Relaxed surfaces of AlTi2Ir3 (C2/m)

Miller indices refer to the conventional cell with roughly a = 8.0 Å, b = 4.1 Å, c = 5.4 Å, beta = 99.0°. A slab's termination, or an adsorbate's site, needn't be the most stable one. Unless it was free, the lattice is the bulk crystal's, which may come from another functional.

A (310) slab (4 Al, 12 Ir and 8 Ti atoms), relaxed in RPBE:
24
Lattice="5.4296 0 0 0.6363 7.4012 0 0 0 21.4485" pbc="T T F"
Ti 1.688 1.159 7.339
Al 5.587 3.602 7.316
Ti 4.059 6.046 7.34
Ir 4.407 1.122 7.54
Ir 2.872 3.604 7.54
Ir 1.338 6.085 7.54
Ir 0.984 2.37 9.624
Ti 3.725 2.365 9.579
Ti 2.021 4.839 9.58
Ir 4.761 4.836 9.623
Ir 3.19 7.304 9.562
Al 5.906 7.304 9.609
Ir 4.445 1.136 11.825
Al 5.589 3.604 11.839
Ir 1.305 6.072 11.825
Ti 1.704 1.141 11.869
Ir 2.875 3.604 11.886
Ti 4.045 6.068 11.869
Ir 1.023 2.385 13.908
Ir 4.728 4.822 13.908
Ir 3.194 7.303 13.909
Ti 3.742 2.348 14.109
Ti 2.007 4.861 14.109
Al 5.908 7.305 14.133

A (310) slab with CO added as an adsorbate (4 Al, 1 C, 12 Ir, 1 O and 8 Ti atoms), relaxed in RPBE with the first 12 atoms held:
26
Lattice="5.4296 0 0 0.6363 7.4012 0 0 0 21.4485" pbc="T T F"
Ti 1.688 1.159 6.089
Al 5.587 3.602 6.066
Ti 4.059 6.046 6.09
Ir 4.407 1.122 6.29
Ir 2.872 3.604 6.29
Ir 1.338 6.085 6.29
Ti 3.725 2.365 8.329
Ti 2.021 4.839 8.33
Ir 3.19 7.304 8.312
Ir 0.984 2.37 8.374
Ir 4.761 4.836 8.373
Al 5.906 7.304 8.359
Ti 1.759 1.183 10.602
Ir 4.505 1.188 10.587
Al 5.658 3.637 10.58
Ir 1.311 6.072 10.62
Ti 4.067 6.13 10.572
Ir 3.003 3.688 10.692
Ir 3.267 7.333 12.644
Ir 1.106 2.406 12.654
Ti 2.099 4.905 12.848
Al 6.009 7.392 12.846
Ti 3.78 2.308 12.874
Ir 4.843 4.834 12.854
C 4.882 4.764 14.724
O 4.883 4.736 15.893
